Relaxed surfaces of HgCd2O3 (C2/m)

Miller indices refer to the conventional cell with roughly a = 5.9 Å, b = 3.4 Å, c = 8.8 Å, beta = 103.7°. A slab's termination, or an adsorbate's site, needn't be the most stable one. Unless it was free, the lattice is the bulk crystal's, which may come from another functional.

A (100) slab (10 Cd, 5 Hg and 15 O atoms), relaxed in r2SCAN:
30
Lattice="3.4068 0 0 0 9.1579 0 0 0 28.058" pbc="T T F"
O 0 3.37 7.245
Cd 1.703 4.647 7.87
Hg 0 1.681 8.258
O 0 6.179 8.448
Cd 1.703 7.642 8.923
O 0 9.112 9.278
O 1.703 4.072 10.105
Cd 0 5.47 10.679
Hg 1.703 2.431 11.196
O 1.703 7.054 11.205
Cd 0 8.565 11.689
O 1.703 0.788 12.298
O 0 4.942 12.914
Cd 1.703 6.362 13.5
Hg 0 3.305 14.029
O 0 7.884 14.029
Cd 1.703 0.248 14.557
O 0 1.668 15.144
O 1.703 5.823 15.76
Cd 0 7.204 16.369
Hg 1.703 4.179 16.862
O 1.703 8.714 16.853
Cd 0 1.14 17.379
O 1.703 2.539 17.953
O 0 6.657 18.78
Cd 1.703 8.126 19.135
O 0 0.431 19.61
Hg 0 4.929 19.8
Cd 1.703 1.963 20.188
O 0 3.24 20.813
